Relaxed structures from a DFT study of an O vacancy near the interface of SiO2 on 4H-SiC(11-20)

They can include metastable forms and reference structures, such as a clean host or a free molecule. Learned potentials proposed many of the starting structures, and made any amorphous part.

A periodic cell (C160H8O113Si212, charge +2), relaxed in HSE06:
493
Lattice="10.6618 10.0772 0 -10.6618 10.0772 0 0.455 0.5969 26.1351" pbc="T T T"
C -2.561 12.19 0.54
C 8.094 12.177 0.513
C -4.249 9.515 0.612
C 6.392 9.499 0.579
Si -7.822 10.242 0.641
Si 2.793 10.219 0.629
C 2.828 12.145 0.592
C -7.833 12.157 0.591
Si 4.568 5.182 0.74
C -6.11 7.074 0.662
C 4.542 7.068 0.663
C -0.622 7.216 0.747
Si -4.311 7.613 0.67
Si 6.329 7.602 0.665
Si -2.547 10.281 0.726
Si 8.061 10.303 0.695
Si 4.574 15.261 0.736
Si 1.03 2.649 0.799
C 0.936 4.536 0.803
C -4.325 4.584 0.828
Si -0.745 5.348 0.796
C -9.534 9.51 0.81
C 1.073 9.507 0.759
Si 1.026 12.695 0.778
Si -4.334 12.797 0.784
Si 6.317 12.797 0.777
C 0.943 14.6 0.793
C -4.324 14.669 0.832
Si -0.736 15.376 0.812
C -0.574 17.265 0.783
Si 1.162 7.663 0.91
Si 1.245 17.728 0.915
Si -1.639 2.725 2.144
C -3.392 7.1 2.229
C 7.268 7.097 2.222
Si -1.618 7.766 2.245
C -6.976 9.612 2.208
C 3.669 9.608 2.197
C 9.023 9.643 2.172
C -1.651 9.653 2.238
Si -5.201 10.219 2.175
Si 0.124 10.239 2.235
Si 5.434 10.219 2.159
Si -6.961 12.743 2.2
Si 3.697 12.735 2.196
Si -1.643 12.789 2.154
Si 0.146 0.18 2.263
C 0.122 2.051 2.279
C 3.686 4.547 2.254
C -1.636 4.611 2.273
Si -3.412 5.217 2.321
Si 1.912 5.161 2.309
Si -6.919 7.708 2.265
Si 3.713 7.706 2.26
C -5.199 12.108 2.267
C 0.119 12.125 2.268
C 5.461 12.103 2.262
C 3.691 14.62 2.252
C -1.635 14.687 2.283
Si 1.922 15.22 2.31
Si -3.416 15.287 2.326
Si -1.639 17.83 2.288
C 1.982 7.029 2.385
C 2.002 17.095 2.395
C -4.301 9.61 3.733
C 6.362 9.608 3.709
Si 8.126 10.269 3.749
C -7.867 12.132 3.746
C 2.795 12.13 3.744
C -2.527 12.159 3.729
C 8.137 12.155 3.713
Si 1.017 2.68 3.815
C -4.309 4.563 3.819
C 1.018 4.557 3.83
Si -0.75 5.208 3.815
Si 4.579 5.194 3.795
C -6.041 7.092 3.784
C -0.746 7.109 3.787
C 4.614 7.093 3.778
Si -4.275 7.726 3.777
Si 1.035 7.715 3.837
Si 6.375 7.725 3.776
C -9.63 9.601 3.78
C 1.027 9.604 3.77
Si -7.852 10.242 3.763
Si 2.799 10.238 3.756
Si -2.532 10.265 3.771
Si 1.014 12.746 3.805
Si -4.309 12.752 3.795
Si 6.351 12.752 3.788
C -4.311 14.644 3.824
C 1.02 14.631 3.829
Si -0.746 15.275 3.824
Si 4.583 15.268 3.795
C -0.738 17.183 3.792
Si 1.045 17.791 3.844
Si 0.136 0.166 5.324
C 0.13 2.053 5.333
Si -1.642 2.689 5.297
C -1.641 4.574 5.333
C 3.69 4.57 5.324
Si -3.416 5.203 5.344
C -3.403 7.098 5.315
C 7.257 7.1 5.312
Si -6.956 7.719 5.319
Si -1.634 7.729 5.324
Si 3.701 7.719 5.316
C -6.97 9.608 5.297
C -1.645 9.62 5.305
C 3.693 9.608 5.291
C 9.016 9.62 5.284
Si -5.194 10.24 5.294
Si 0.135 10.24 5.317
Si 5.466 10.24 5.286
C -5.196 12.133 5.321
C 0.13 12.131 5.331
C 5.467 12.131 5.316
Si -6.974 12.757 5.302
Si -1.642 12.764 5.303
Si 3.687 12.754 5.299
C 3.691 14.645 5.323
C -1.641 14.653 5.338
Si -3.417 15.28 5.348
Si -1.638 17.807 5.331
Si 1.916 5.2 5.351
C 1.926 7.095 5.354
Si 1.919 15.273 5.352
C 1.928 17.17 5.356
C -6.072 7.096 6.845
C 4.59 7.098 6.844
Si -4.298 7.724 6.849
C -4.307 9.613 6.834
C 6.355 9.612 6.828
Si -7.86 10.243 6.843
Si -2.531 10.247 6.847
Si 2.802 10.242 6.841
Si 8.128 10.248 6.838
C -7.864 12.136 6.835
C -2.533 12.141 6.841
C 2.799 12.135 6.835
C 8.128 12.14 6.834
Si 1.021 2.684 6.872
C -4.306 4.571 6.869
C 1.026 4.571 6.876
Si -0.748 5.206 6.867
Si 4.583 5.203 6.861
C -0.742 7.102 6.855
Si 1.033 7.724 6.876
Si 6.362 7.724 6.852
C -9.639 9.612 6.854
C 1.025 9.613 6.852
Si -4.309 12.761 6.863
Si 1.021 12.759 6.87
Si 6.352 12.76 6.859
C 1.026 14.648 6.877
C -4.305 14.651 6.872
Si -0.747 15.283 6.871
Si 4.583 15.279 6.862
C -0.743 17.181 6.856
Si 1.033 17.801 6.879
C 0.128 2.063 8.407
Si -1.646 2.688 8.387
C -1.638 4.576 8.392
C 3.694 4.573 8.391
Si -3.412 5.207 8.4
Si 1.92 5.206 8.409
C -3.406 7.101 8.38
C 1.926 7.101 8.401
C 7.255 7.103 8.385
Si -6.962 7.723 8.38
Si -1.633 7.728 8.39
Si 3.7 7.723 8.38
C -6.974 9.611 8.376
C -1.643 9.617 8.38
C 3.69 9.611 8.377
C 9.017 9.617 8.374
Si -5.198 10.245 8.38
Si 0.133 10.248 8.393
Si 5.464 10.244 8.38
C -5.2 12.139 8.395
C 0.13 12.141 8.407
C 5.462 12.137 8.393
Si -6.977 12.761 8.378
Si -1.645 12.766 8.39
Si 3.685 12.76 8.379
C 3.693 14.649 8.392
C -1.637 14.654 8.396
Si -3.411 15.285 8.404
Si 1.92 15.282 8.411
C 1.924 17.178 8.402
Si -1.634 17.806 8.394
Si 0.131 20.326 8.395
C -4.299 4.575 9.935
C 1.032 4.577 9.942
Si -0.742 5.209 9.923
Si 4.589 5.205 9.926
C -6.066 7.097 9.899
C -0.734 7.104 9.918
C 4.598 7.098 9.902
Si -4.292 7.728 9.914
Si 1.037 7.73 9.932
Si 6.37 7.728 9.924
C -9.646 9.621 9.931
C -4.312 9.618 9.916
C 1.018 9.622 9.931
C 6.35 9.617 9.92
Si -7.868 10.243 9.916
Si -2.535 10.248 9.918
Si 2.795 10.242 9.919
Si 8.125 10.248 9.917
C -7.872 12.135 9.901
C -2.539 12.143 9.925
C 2.791 12.135 9.903
C 8.122 12.142 9.922
Si -4.314 12.766 9.941
Si 6.347 12.764 9.939
C -4.297 14.655 9.939
C 1.032 14.654 9.945
Si -0.741 15.287 9.927
Si 4.588 15.281 9.928
C -0.736 17.182 9.923
Si 1.035 17.807 9.935
Si 1.016 2.69 9.952
Si 1.017 12.766 9.952
C -3.376 7.106 11.438
Si -6.953 7.715 11.427
Si 3.71 7.715 11.43
C -6.98 9.605 11.449
C -1.65 9.625 11.45
Si -6.99 12.76 11.431
Si 3.672 12.758 11.435
C 0.112 2.082 11.509
Si -1.657 2.693 11.461
C -1.626 4.58 11.453
C 3.7 4.565 11.454
Si -3.402 5.209 11.464
Si 1.933 5.212 11.474
C 1.936 7.106 11.457
C 7.285 7.108 11.457
Si -1.607 7.738 11.455
C 3.683 9.604 11.456
C 9.01 9.624 11.451
Si -5.216 10.255 11.452
Si 0.124 10.261 11.472
Si 5.446 10.253 11.459
C -5.214 12.148 11.48
C 5.449 12.144 11.481
C 0.114 12.16 11.51
Si -1.656 12.771 11.464
C 3.699 14.64 11.46
C -1.624 14.659 11.458
Si -3.4 15.288 11.472
Si 1.933 15.289 11.479
C 1.933 17.183 11.46
Si -1.607 17.816 11.463
Si 0.123 20.338 11.473
C -6.005 7.039 12.894
C 4.657 7.04 12.902
Si -4.272 7.745 12.947
C -7.926 12.115 12.905
C 2.738 12.114 12.912
C -4.28 4.573 13.018
C 1.081 4.625 13.042
Si -0.71 5.234 12.964
Si 4.601 5.164 12.993
C -0.703 7.117 12.995
Si 1.076 7.749 13.002
Si 6.387 7.746 12.971
C -4.353 9.637 12.983
C 1.004 9.625 13.005
C 6.309 9.634 12.998
Si -7.891 10.236 12.981
Si -2.575 10.232 12.981
Si 2.771 10.235 12.989
Si 8.088 10.232 12.983
C -2.575 12.13 12.995
C 8.088 12.128 12.995
Si -4.33 12.77 13.037
Si 6.333 12.767 13.037
C -4.279 14.655 13.026
Si 4.602 15.239 13.001
Si -0.709 15.313 12.971
C -0.706 17.196 13.008
Si 1.078 17.826 13.009
C 1.004 19.701 13.006
Si 1.019 2.728 13.056
Si 1.02 12.805 13.058
C 1.084 14.703 13.05
Si -1.68 2.737 14.44
Si -6.791 7.692 14.39
Si 3.859 7.687 14.395
Si -7.093 12.68 14.424
Si 3.572 12.676 14.432
Si -1.681 12.814 14.441
C -1.624 4.616 14.475
Si -3.375 5.309 14.493
C -3.394 7.168 14.492
C 2.078 7.215 14.52
C 7.261 7.174 14.541
Si -1.635 7.709 14.515
C -6.938 9.535 14.475
C 3.721 9.528 14.491
C -1.671 9.564 14.458
C 8.992 9.566 14.464
Si 0.036 10.226 14.502
Si 10.701 10.226 14.503
C -1.624 14.697 14.481
Si -3.375 15.387 14.507
C 2.087 17.294 14.526
Si -1.637 17.79 14.533
C 0.066 2.046 14.588
C 3.722 4.508 14.561
Si 1.992 5.334 14.581
Si -5.211 10.234 14.572
Si 5.449 10.227 14.588
C -5.306 12.133 14.565
C 0.065 12.125 14.585
C 5.362 12.124 14.57
C 3.727 14.58 14.583
Si 1.999 15.413 14.593
H -2.164 9.939 15.362
H 8.498 9.951 15.363
H -7.787 12.181 15.627
H 2.881 12.167 15.633
O -5.894 7.283 15.73
O 4.747 7.273 15.747
O 0.966 5.069 15.812
O -0.956 6.933 15.839
O -7.602 9.502 15.778
O -4.455 9.479 15.824
O 3.056 9.481 15.795
O 0.967 15.159 15.823
O -4.233 5.023 15.856
Si -0.638 5.328 15.9
Si 1.778 8.415 15.94
O 0.561 9.476 15.855
O 6.194 9.472 15.861
O -5.19 12.801 15.856
O 5.481 12.781 15.862
O -4.238 15.115 15.873
Si -0.638 15.406 15.908
O -0.964 17.013 15.863
Si 1.796 18.505 15.937
O 0.562 19.548 15.857
O 0.353 2.444 15.973
Si -4.356 7.835 15.959
Si 6.269 7.829 16.01
O -2.189 12.428 15.971
O 8.474 12.425 15.972
O 0.353 12.532 15.966
Si -5.687 14.387 15.954
Si 4.99 14.367 15.979
Si -0.949 2.83 16.927
Si -0.949 12.905 16.928
O -1.042 4.443 17.21
O -1.047 14.521 17.214
O 1.648 7.608 17.323
O 1.698 17.729 17.344
O 4.297 4.687 17.363
O -3.696 7.511 17.412
O 4.348 14.679 17.419
O 6.815 7.556 17.574
O -0.927 2.105 18.345
O -0.914 12.181 18.337
Si 4.313 4.197 18.881
Si 1.703 7.745 18.918
Si -3.459 8.135 18.895
Si 7.074 8.376 18.947
O 8.564 8.984 18.916
Si 1.749 17.952 18.927
O -2.034 8.913 18.968
O -7.28 12.988 19.038
Si 4.519 14.341 18.974
O 3.283 8.004 19.208
O -4.767 9.052 19.15
O 5.739 9.223 19.216
O 4.122 12.81 19.25
O -7.364 8.171 19.252
O -4.844 13.888 19.277
O 0.622 19.085 19.286
O 0.631 8.865 19.374
O 6.06 14.505 19.409
O -6.759 10.57 19.599
O 3.459 10.418 19.717
O 1.385 6.387 19.756
O 1.38 16.67 19.843
Si -1.358 2.179 19.89
O 3.776 5.314 19.908
Si -6.202 9.105 19.862
Si 4.26 9.066 19.894
Si -1.305 12.206 19.892
O 3.592 15.292 19.87
Si -0.817 19.382 19.904
Si -0.815 9.224 20.004
O -3.401 7.095 20.122
O -2.867 12.513 20.103
O 7.756 12.621 20.076
Si -7.438 11.868 20.175
Si 3.26 11.9 20.236
O 1.717 12.335 20.205
O 1.639 1.725 20.448
O -0.896 10.767 20.443
O 9.593 10.778 20.454
Si -3.858 13.688 20.515
O 7.221 7.713 20.618
Si 6.86 13.834 20.639
Si 2.427 5.636 20.747
O -0.484 3.185 20.787
O -0.552 13.336 20.764
O -3.148 15.144 20.755
Si 2.406 15.849 20.8
O 1.781 4.288 21.331
O -2.917 4.894 21.341
Si 0.944 13.193 21.331
O -1.007 18.509 21.282
Si 0.985 2.884 21.369
O -0.955 8.452 21.404
O 4.492 8.629 21.434
O -6.054 8.737 21.428
O 1.587 14.659 21.502
Si -3.465 6.389 21.569
O -6.784 12.182 21.614
Si -3.699 16.369 21.583
O 3.683 11.96 21.79
O 5.843 13.327 21.764
O -4.574 13.424 21.921
O 2.879 6.585 21.994
Si 8.261 8.326 22.032
O 3.042 16.762 21.977
O 5.471 6.296 22.114
O -4.997 6.42 22.109
Si 4.242 7.35 22.388
Si -6.232 7.429 22.362
O -2.553 7.027 22.736
Si 4.97 12.338 22.658
Si -5.586 12.401 22.653
O -2.67 16.961 22.703
Si -1.689 8.384 22.83
O 1.012 12.441 22.773
O 1.027 2.281 22.874
O 7.839 9.521 22.979
O 5.822 11.01 22.963
O -4.795 11.052 23.004
O -2.707 9.593 23.147
O 4.333 7.846 23.91
O -6.247 7.907 23.904
Si 7.107 10.721 23.877
Si -3.501 10.754 23.936
O 8.053 12.037 23.932
O -0.655 3.73 24.05
O -0.542 8.3 23.974
O -2.595 12.101 23.961
O -6.152 13.037 24.01
O 4.538 13.007 24.045
O -0.625 13.85 24.087
Si 0.841 3.151 24.214
Si 0.861 13.221 24.178
O 2.199 4.047 24.383
O 2.223 14.108 24.37
O -3.084 4.53 24.455
O -3.049 14.644 24.454
Si -2.049 3.267 24.743
Si -2.018 13.366 24.779
Si 3.628 3.683 25.134
Si 3.636 13.748 25.144
O 6.459 10.393 25.342
Si 3.933 8.33 25.397
Si -6.679 8.355 25.379
Si -0.364 8.979 25.42
O 9.074 10.048 25.443
O -4.195 10.47 25.399
Si -2.888 5.771 25.521
O -3.211 7.39 25.483
O 7.446 7.404 25.472
O -6.794 9.99 25.492
O 3.859 9.966 25.49
O -1.514 10.113 25.542
Si -2.888 15.864 25.535
O 4.316 5.1 25.551
O 0.964 9.947 25.552
O 0.77 12.523 25.64
O 4.314 15.172 25.555
O 0.936 20.139 25.593
O 0.739 2.481 25.682
O -1.28 5.62 25.692
O 2.453 7.727 25.727
H 6.008 12.937 25.747
H -4.649 12.971 25.745
O -1.271 15.766 25.692
O 2.472 17.846 25.688
Si -0.354 19.224 25.81
H 1.919 5.529 26.07
H 1.917 15.596 26.055

A periodic cell (C160H8O113Si212, charge +1, net moment 1 μB), relaxed in HSE06:
493
Lattice="10.6618 10.0772 0 -10.6618 10.0772 0 0.455 0.5969 26.1351" pbc="T T T"
C -2.561 12.189 0.541
C 8.101 12.167 0.521
C -4.252 9.514 0.613
C 6.413 9.5 0.594
Si -7.857 10.231 0.64
Si 2.797 10.22 0.632
C 2.827 12.144 0.595
C -7.835 12.156 0.595
Si 4.571 5.183 0.742
C -6.113 7.071 0.664
C 4.546 7.069 0.664
Si -4.318 7.611 0.669
Si 6.341 7.605 0.669
Si -2.55 10.282 0.728
Si 8.12 10.261 0.687
Si 4.574 15.259 0.736
Si 1.027 2.642 0.804
C 0.935 4.534 0.805
C -4.324 4.58 0.832
Si -0.744 5.347 0.801
C -0.62 7.216 0.751
C -9.575 9.52 0.781
C 1.075 9.507 0.761
Si 1.025 12.705 0.78
Si -4.335 12.797 0.787
Si 6.329 12.787 0.781
C 0.939 14.6 0.793
C -4.326 14.666 0.837
Si -0.734 15.42 0.808
C -0.602 17.288 0.754
Si 1.165 7.664 0.911
Si 1.181 17.751 0.903
Si -1.642 2.718 2.143
Si 0.13 0.168 2.244
C -3.394 7.1 2.228
C 7.271 7.1 2.225
Si -1.619 7.766 2.245
C -6.986 9.612 2.206
C 3.675 9.609 2.198
C -1.651 9.653 2.239
C 9.015 9.65 2.212
Si -5.212 10.218 2.171
Si 0.124 10.242 2.234
Si 5.448 10.216 2.158
Si -6.963 12.741 2.199
Si 3.699 12.737 2.195
Si -1.641 12.8 2.152
Si -1.616 17.842 2.239
C 0.119 2.051 2.283
C 3.685 4.547 2.256
C -1.637 4.611 2.277
Si -3.412 5.215 2.321
Si 1.912 5.16 2.309
Si -6.94 7.708 2.259
Si 3.718 7.707 2.26
C -5.201 12.107 2.269
C 0.119 12.126 2.269
C 5.462 12.103 2.265
C 3.687 14.621 2.251
C -1.633 14.69 2.282
Si 1.915 15.233 2.301
Si -3.41 15.294 2.325
C 1.984 7.029 2.387
C 1.987 17.104 2.38
C -4.304 9.611 3.731
C 6.359 9.609 3.72
C -7.868 12.132 3.748
C 2.795 12.131 3.745
C -2.528 12.16 3.729
C 8.134 12.158 3.721
Si 1.013 2.677 3.811
C -4.312 4.565 3.821
C 1.017 4.558 3.832
Si -0.751 5.207 3.815
Si 4.58 5.195 3.794
C -6.048 7.094 3.781
C -0.746 7.109 3.789
C 4.615 7.094 3.78
Si -4.282 7.726 3.772
Si 1.036 7.716 3.835
Si 6.381 7.726 3.771
C -9.634 9.604 3.777
C 1.028 9.605 3.77
Si -7.861 10.24 3.758
Si 2.802 10.239 3.754
Si -2.535 10.267 3.769
Si 8.127 10.266 3.752
Si -4.31 12.754 3.793
Si 1.014 12.752 3.802
Si 6.352 12.752 3.789
C -4.311 14.644 3.825
C 1.019 14.634 3.827
Si -0.748 15.286 3.817
Si 4.58 15.271 3.791
C -0.745 17.188 3.787
Si 1.038 17.792 3.832
Si 0.134 0.165 5.317
C 0.128 2.054 5.336
Si -1.644 2.688 5.296
C -1.643 4.575 5.336
C 3.69 4.57 5.324
Si -3.418 5.203 5.342
Si 1.916 5.2 5.349
C -3.406 7.1 5.314
C 7.257 7.101 5.314
Si -6.96 7.72 5.313
Si -1.636 7.73 5.322
Si 3.703 7.72 5.314
C -6.972 9.609 5.297
C -1.646 9.621 5.304
C 3.692 9.609 5.294
C 9.014 9.622 5.295
Si -5.197 10.24 5.29
Si 0.135 10.242 5.314
Si 5.466 10.24 5.285
C -5.197 12.133 5.322
C 0.13 12.132 5.331
C 5.465 12.132 5.319
Si -6.975 12.757 5.299
Si -1.643 12.767 5.299
Si 3.687 12.756 5.297
C 3.689 14.646 5.323
C -1.641 14.654 5.338
Si -3.416 15.282 5.345
Si 1.916 15.276 5.346
Si -1.636 17.808 5.321
C 1.926 7.096 5.355
C 1.925 17.172 5.353
C -6.073 7.098 6.844
C 4.59 7.098 6.845
Si -4.3 7.725 6.846
Si 6.363 7.725 6.849
C -4.308 9.614 6.833
C 6.354 9.613 6.832
Si -7.862 10.242 6.84
Si -2.532 10.248 6.844
Si 2.802 10.242 6.839
Si 8.129 10.248 6.839
C -7.865 12.137 6.836
C -2.533 12.142 6.841
C 2.798 12.136 6.836
C 8.127 12.141 6.838
Si 1.019 2.684 6.869
C -4.307 4.572 6.87
C 1.025 4.572 6.877
Si -0.749 5.207 6.865
Si 4.583 5.204 6.859
C -0.743 7.104 6.855
Si 1.032 7.725 6.874
C -9.64 9.613 6.855
C 1.024 9.614 6.853
Si -4.31 12.762 6.86
Si 1.021 12.761 6.866
Si 6.351 12.76 6.858
C 1.026 14.649 6.876
C -4.305 14.651 6.873
Si -0.748 15.285 6.867
Si 4.582 15.28 6.858
C -0.745 17.182 6.856
Si 1.032 17.802 6.873
C 0.128 2.064 8.409
Si -1.647 2.689 8.386
C -1.639 4.577 8.393
C 3.694 4.574 8.392
Si -3.413 5.207 8.398
Si 1.919 5.206 8.406
C -3.407 7.102 8.38
C 1.925 7.102 8.401
C 7.255 7.104 8.387
Si -6.963 7.723 8.377
Si -1.633 7.729 8.388
Si 3.7 7.724 8.379
C -6.974 9.612 8.377
C -1.644 9.618 8.38
C 3.689 9.612 8.378
C 9.016 9.618 8.379
Si -5.199 10.245 8.377
Si 0.132 10.248 8.391
Si 5.464 10.244 8.379
C -5.2 12.14 8.396
C 0.129 12.142 8.407
C 5.462 12.138 8.396
Si -6.978 12.762 8.376
Si -1.645 12.767 8.387
Si 3.684 12.761 8.377
C 3.693 14.649 8.393
C -1.637 14.655 8.396
Si -3.411 15.286 8.402
Si 1.919 15.283 8.407
C 1.923 17.179 8.402
Si -1.634 17.806 8.39
Si 0.131 20.325 8.392
C -4.299 4.576 9.935
C 1.032 4.577 9.943
Si -0.742 5.21 9.921
Si 4.589 5.205 9.925
C -6.066 7.097 9.899
C -0.734 7.105 9.919
C 4.598 7.098 9.903
Si -4.292 7.728 9.912
Si 1.037 7.731 9.931
Si 6.371 7.728 9.922
C -9.646 9.622 9.932
C -4.312 9.619 9.916
C 1.018 9.622 9.931
C 6.35 9.618 9.922
Si -7.868 10.243 9.914
Si -2.536 10.249 9.916
Si 2.795 10.243 9.917
Si 8.126 10.248 9.917
C -7.872 12.136 9.902
C -2.539 12.144 9.925
C 2.791 12.135 9.905
C 8.122 12.142 9.924
Si -4.314 12.766 9.938
Si 6.347 12.764 9.938
C -4.297 14.656 9.94
C 1.032 14.655 9.945
Si -0.741 15.287 9.925
Si 4.588 15.281 9.926
C -0.736 17.183 9.924
Si 1.035 17.808 9.932
Si 1.016 2.69 9.95
Si 1.017 12.767 9.95
C -3.376 7.107 11.438
Si -6.953 7.715 11.425
Si 3.71 7.716 11.43
C -6.979 9.605 11.449
C -1.65 9.625 11.45
Si -6.99 12.76 11.43
Si 3.672 12.758 11.434
C 0.113 2.082 11.511
Si -1.657 2.693 11.461
C -1.626 4.581 11.453
C 3.7 4.565 11.455
Si -3.402 5.209 11.463
Si 1.933 5.213 11.473
C 1.936 7.106 11.457
C 7.285 7.108 11.458
Si -1.607 7.738 11.454
C 3.683 9.605 11.457
C 9.01 9.625 11.453
Si -5.216 10.255 11.45
Si 0.125 10.261 11.47
Si 5.447 10.253 11.459
C -5.214 12.148 11.48
C 5.449 12.145 11.483
C 0.114 12.16 11.511
Si -1.656 12.771 11.462
C 3.699 14.641 11.461
C -1.624 14.659 11.458
Si -3.4 15.288 11.47
Si 1.934 15.289 11.477
C 1.933 17.183 11.46
Si -1.607 17.816 11.462
Si 0.124 20.338 11.472
C -6.004 7.039 12.894
C 4.658 7.04 12.904
Si -4.272 7.745 12.946
C -7.926 12.115 12.906
C 2.739 12.114 12.913
C -4.28 4.573 13.019
C 1.082 4.625 13.043
Si -0.71 5.234 12.963
Si 4.601 5.164 12.993
C -0.702 7.117 12.995
Si 1.078 7.749 13.002
Si 6.388 7.746 12.971
C -4.353 9.637 12.982
C 1.004 9.625 13.006
C 6.309 9.634 12.999
Si -7.89 10.236 12.979
Si -2.574 10.232 12.979
Si 2.772 10.235 12.989
Si 8.089 10.232 12.984
C -2.575 12.13 12.995
C 8.088 12.128 12.996
Si -4.329 12.77 13.036
Si 6.334 12.766 13.037
C -4.279 14.655 13.026
Si 4.603 15.239 13.001
Si -0.708 15.313 12.969
C -0.705 17.196 13.009
Si 1.079 17.826 13.008
C 1.004 19.701 13.006
Si 1.019 2.728 13.056
Si 1.021 12.805 13.057
C 1.085 14.703 13.05
Si -1.679 2.737 14.441
Si -6.79 7.692 14.389
Si 3.862 7.687 14.397
Si -7.092 12.68 14.424
Si 3.574 12.676 14.432
Si -1.68 12.815 14.44
C -1.623 4.617 14.475
Si -3.375 5.309 14.493
C -3.394 7.168 14.493
C 2.08 7.215 14.521
C 7.262 7.175 14.542
Si -1.635 7.709 14.515
C -6.937 9.535 14.474
C 3.722 9.528 14.492
C -1.67 9.564 14.458
C 8.993 9.566 14.466
Si 0.037 10.226 14.502
Si 10.703 10.225 14.504
C -1.623 14.697 14.48
Si -3.374 15.388 14.506
C 2.088 17.294 14.526
Si -1.636 17.789 14.532
C 0.067 2.046 14.589
C 3.723 4.508 14.562
Si 1.993 5.335 14.581
Si -5.21 10.234 14.57
Si 5.451 10.227 14.588
C -5.305 12.133 14.564
C 0.065 12.125 14.585
C 5.363 12.124 14.57
C 3.729 14.58 14.586
Si 2 15.412 14.592
H -2.164 9.939 15.362
H 8.5 9.949 15.366
H -7.784 12.182 15.628
H 2.884 12.167 15.634
O -5.893 7.284 15.73
O 4.75 7.274 15.75
O 0.967 5.069 15.812
O -0.956 6.933 15.84
O -7.601 9.502 15.777
O -4.455 9.48 15.824
O 3.057 9.482 15.796
O 0.968 15.158 15.823
O -4.232 5.023 15.857
Si -0.638 5.328 15.899
Si 1.779 8.415 15.941
O 0.562 9.475 15.855
O 6.196 9.472 15.862
O -5.189 12.8 15.855
O 5.484 12.779 15.862
O -4.236 15.113 15.872
Si -0.637 15.405 15.907
O -0.962 17.013 15.862
Si 1.798 18.504 15.937
O 0.563 19.547 15.857
O 0.352 2.443 15.975
Si -4.356 7.836 15.96
Si 6.274 7.829 16.016
O -2.189 12.428 15.97
O 8.474 12.426 15.972
O 0.352 12.531 15.967
Si -5.685 14.386 15.955
Si 4.992 14.364 15.982
Si -0.95 2.829 16.93
Si -0.95 12.904 16.928
O -1.042 4.443 17.21
O -1.047 14.521 17.213
O 1.652 7.608 17.324
O 1.706 17.726 17.342
O 4.301 4.683 17.365
O -3.697 7.512 17.414
O 4.355 14.67 17.424
O 6.826 7.555 17.575
O -0.929 2.105 18.346
O -0.918 12.181 18.336
Si 1.713 7.742 18.92
Si -3.457 8.131 18.901
O 8.579 8.982 18.908
Si -6.336 14.27 18.884
Si 1.758 17.95 18.927
Si 7.091 8.364 18.959
O -2.028 8.903 18.97
O -7.262 12.981 19.041
Si 4.527 14.338 18.983
O 3.294 7.999 19.204
O -7.354 8.167 19.248
O -4.762 9.052 19.157
O 5.753 9.214 19.215
O 4.131 12.81 19.265
O -4.827 13.891 19.273
O 0.634 19.088 19.278
O 0.638 8.859 19.377
O 6.068 14.501 19.416
O -6.759 10.565 19.604
O 3.473 10.412 19.695
O 1.398 6.384 19.757
O 1.387 16.668 19.84
Si -1.353 2.176 19.895
O 3.789 5.31 19.909
Si -6.198 9.101 19.87
Si 4.273 9.061 19.89
Si -1.299 12.204 19.896
O 3.6 15.297 19.868
Si -0.806 19.379 19.9
Si -0.809 9.217 20.007
O -3.402 7.088 20.125
O -2.86 12.512 20.114
O 7.761 12.618 20.083
Si -7.433 11.866 20.181
Si 3.278 11.884 20.247
O 1.736 12.319 20.22
O 1.643 1.73 20.444
O -0.89 10.762 20.438
O 9.603 10.775 20.453
Si -3.851 13.691 20.522
O 7.246 7.703 20.607
Si 6.863 13.828 20.652
O -0.478 3.187 20.783
Si 2.44 5.634 20.75
O -0.536 13.329 20.76
O -3.137 15.141 20.761
Si 2.412 15.849 20.8
O 1.789 4.288 21.329
O -2.918 4.892 21.35
Si 0.958 13.184 21.337
O -0.976 18.498 21.273
Si 0.989 2.885 21.372
O -0.949 8.449 21.408
O 4.493 8.634 21.433
O -6.053 8.733 21.434
O 1.598 14.652 21.496
Si -3.467 6.387 21.576
O -6.783 12.175 21.621
Si -3.678 16.382 21.575
O 3.714 11.911 21.796
O 5.841 13.318 21.768
O -4.582 13.426 21.918
O 2.896 6.583 21.994
O 3.044 16.761 21.976
O 5.492 6.31 22.111
O -4.997 6.421 22.115
Si 8.328 8.321 22.082
Si -6.235 7.429 22.375
Si 4.257 7.354 22.391
O -2.552 7.03 22.736
Si 4.993 12.312 22.674
Si -5.584 12.401 22.661
O -2.644 16.949 22.704
Si -1.686 8.385 22.835
O 1.023 12.436 22.777
O 1.029 2.281 22.872
O 7.872 9.52 22.994
O 5.867 11.002 22.985
O -4.787 11.054 23.001
O -2.701 9.597 23.143
O 4.337 7.849 23.911
O -6.255 7.906 23.912
Si 7.154 10.718 23.913
Si -3.495 10.757 23.939
O 8.075 12.05 23.93
O -0.539 8.301 23.977
O -2.59 12.104 23.963
O -6.147 13.037 24.015
O 4.535 12.991 24.047
O -0.642 3.739 24.059
O -0.624 13.842 24.074
Si 0.847 3.144 24.221
Si 0.863 13.222 24.183
O 2.205 4.041 24.38
O 2.229 14.104 24.368
O -3.073 4.528 24.462
O -3.057 14.64 24.453
Si -2.032 3.266 24.762
Si -2.015 13.372 24.783
Si 3.629 3.679 25.143
Si 3.64 13.742 25.146
Si 3.939 8.331 25.402
Si -6.7 8.352 25.39
Si -0.364 8.979 25.425
O 6.47 10.401 25.361
O -4.191 10.47 25.398
Si -0.34 19.047 25.392
Si -2.888 5.767 25.528
O -3.213 7.388 25.483
O 7.439 7.394 25.471
O -6.793 9.988 25.499
O 3.86 9.967 25.491
O -1.515 10.111 25.544
O 9.107 10.063 25.468
Si -2.887 15.858 25.539
O 4.316 5.099 25.553
O 0.964 9.949 25.554
O 0.77 12.526 25.643
O 4.323 15.164 25.552
O 0.935 20.086 25.592
O 0.746 2.473 25.684
O -1.279 5.627 25.696
O 2.456 7.729 25.727
O -1.277 15.724 25.703
O 2.465 17.837 25.704
H 6.012 12.937 25.752
H -4.651 12.966 25.75
H 1.918 5.527 26.071
H 1.918 15.6 26.059
